Relaxed structures from a DFT study of these cases:
- Al in place of one Ir atom in the top plane of the Ir(111) surface
- Al in place of one Ir atom 2.2 Å below the Ir(111) surface
- Al in place of one Ir atom 4.4 Å below the Ir(111) surface

They can include metastable forms, forms that only their symmetry keeps from distorting, and reference structures, such as a clean host or a free molecule. Many lattices were held, and may come from another functional. Learned potentials proposed many of the starting structures, and made any amorphous part.

A slab (1 Al and 53 Ir atoms), relaxed in rev-vdW-DF2 with the first 18 atoms held:
54
Lattice="8.1915 0 0 -4.0958 7.0941 0 0 0 24.6" pbc="T T F"
Ir 1.365 0.788 5.5
Ir 4.096 0.788 5.5
Ir 6.826 0.788 5.5
Ir 0 3.153 5.5
Ir 2.731 3.153 5.5
Ir 5.461 3.153 5.5
Ir -1.365 5.518 5.5
Ir 1.365 5.518 5.5
Ir 4.096 5.518 5.5
Ir 0 0 7.73
Ir 2.731 0 7.73
Ir 5.461 0 7.73
Ir -1.365 2.365 7.73
Ir 1.365 2.365 7.73
Ir 4.096 2.365 7.73
Ir -2.73 4.729 7.73
Ir 0 4.729 7.73
Ir 2.73 4.729 7.73
Ir 0.002 1.573 9.934
Ir 2.73 1.576 9.944
Ir 5.459 1.573 9.934
Ir 1.369 3.941 9.934
Ir 4.092 3.941 9.934
Ir -2.732 6.309 9.934
Ir 0.002 6.309 9.934
Ir 2.731 6.306 9.937
Ir -1.365 3.941 9.956
Ir 1.362 0.785 12.174
Ir 4.1 0.786 12.174
Ir 6.827 0.793 12.171
Ir -0.001 3.153 12.157
Ir 2.731 3.158 12.174
Ir 5.463 3.153 12.157
Ir -1.365 5.516 12.157
Ir 1.361 5.515 12.171
Ir 4.101 5.514 12.171
Ir 0.006 0.002 14.395
Ir 2.731 0.017 14.393
Ir 5.457 0.003 14.395
Ir -1.364 2.378 14.376
Ir 1.381 2.356 14.393
Ir 4.082 2.356 14.393
Ir -2.718 4.722 14.377
Ir -0.011 4.722 14.377
Ir 2.731 4.724 14.395
Ir -0.018 1.567 16.566
Ir 5.483 1.566 16.566
Ir -1.363 3.94 16.565
Ir 1.365 3.962 16.566
Ir 4.1 3.962 16.566
Ir -2.747 6.292 16.566
Ir 0.019 6.292 16.566
Ir 2.732 6.305 16.597
Al 2.733 1.576 16.682

A slab (1 Al and 53 Ir atoms), relaxed in rev-vdW-DF2 with the first 18 atoms held:
54
Lattice="8.1915 0 0 -4.0958 7.0941 0 0 0 24.6" pbc="T T F"
Ir 1.365 0.788 5.5
Ir 4.096 0.788 5.5
Ir 6.826 0.788 5.5
Ir 0 3.153 5.5
Ir 2.731 3.153 5.5
Ir 5.461 3.153 5.5
Ir -1.365 5.518 5.5
Ir 1.365 5.518 5.5
Ir 4.096 5.518 5.5
Ir 0 0 7.73
Ir 2.731 0 7.73
Ir 5.461 0 7.73
Ir -1.365 2.365 7.73
Ir 1.365 2.365 7.73
Ir 4.096 2.365 7.73
Ir -2.73 4.729 7.73
Ir 0 4.729 7.73
Ir 2.73 4.729 7.73
Ir 0.001 1.576 9.933
Ir 2.73 1.576 9.933
Ir 5.461 1.574 9.937
Ir -1.364 3.941 9.94
Ir 1.366 3.941 9.933
Ir 4.096 3.941 9.94
Ir -2.73 6.306 9.94
Ir 0.002 6.307 9.937
Ir 2.729 6.307 9.937
Ir 1.365 0.789 12.175
Ir 4.099 0.787 12.169
Ir 6.824 0.787 12.169
Ir 5.461 3.146 12.172
Ir 0.001 3.153 12.175
Ir 2.73 3.153 12.175
Ir -1.359 5.521 12.171
Ir 1.365 5.521 12.169
Ir 4.09 5.521 12.172
Ir 2.756 0.002 14.385
Al 5.461 0 14.406
Ir 8.166 0.003 14.385
Ir 4.107 2.342 14.385
Ir 6.815 2.342 14.385
Ir 1.365 2.365 14.373
Ir -2.73 4.73 14.391
Ir 0.015 4.75 14.385
Ir 2.716 4.751 14.384
Ir -1.365 3.941 16.544
Ir 4.096 3.942 16.544
Ir -2.73 6.305 16.544
Ir 5.46 1.544 16.558
Ir -0.005 1.574 16.553
Ir 2.735 1.573 16.553
Ir 1.366 3.947 16.553
Ir 0.028 6.322 16.558
Ir 2.701 6.323 16.557

A slab (1 Al and 53 Ir atoms), relaxed in rev-vdW-DF2 with the first 18 atoms held:
54
Lattice="8.1915 0 0 -4.0958 7.0941 0 0 0 24.6" pbc="T T F"
Ir 1.365 0.788 5.5
Ir 4.096 0.788 5.5
Ir 6.826 0.788 5.5
Ir 0 3.153 5.5
Ir 2.731 3.153 5.5
Ir 5.461 3.153 5.5
Ir -1.365 5.518 5.5
Ir 1.365 5.518 5.5
Ir 4.096 5.518 5.5
Ir 0 0 7.73
Ir 2.731 0 7.73
Ir 5.461 0 7.73
Ir -1.365 2.365 7.73
Ir 1.365 2.365 7.73
Ir 4.096 2.365 7.73
Ir -2.73 4.729 7.73
Ir 0 4.729 7.73
Ir 2.73 4.729 7.73
Ir -0.004 1.574 9.943
Ir 2.731 1.572 9.945
Ir 5.465 1.574 9.943
Ir -1.365 3.943 9.937
Ir 1.362 3.943 9.945
Ir 4.1 3.943 9.945
Ir -2.729 6.305 9.937
Ir -0.002 6.305 9.937
Ir 2.731 6.31 9.943
Ir 1.376 0.776 12.17
Ir 4.086 0.776 12.17
Ir 6.827 0.788 12.173
Ir -0.005 3.167 12.17
Ir 2.731 3.153 12.164
Ir 5.467 3.167 12.17
Al -1.364 5.517 12.161
Ir 1.35 5.515 12.171
Ir 4.112 5.515 12.17
Ir -1.364 2.37 14.375
Ir 1.37 2.367 14.38
Ir 4.092 2.367 14.379
Ir -2.719 4.735 14.397
Ir -0.01 4.735 14.398
Ir 2.731 4.724 14.38
Ir -4.09 7.091 14.375
Ir -1.364 7.081 14.397
Ir 1.361 7.091 14.376
Ir 0.004 1.577 16.557
Ir 2.732 1.595 16.579
Ir 5.461 1.577 16.557
Ir -1.364 3.94 16.579
Ir 1.384 3.931 16.579
Ir 4.081 3.931 16.579
Ir -2.729 6.306 16.578
Ir 0.002 6.306 16.579
Ir 2.733 6.303 16.556
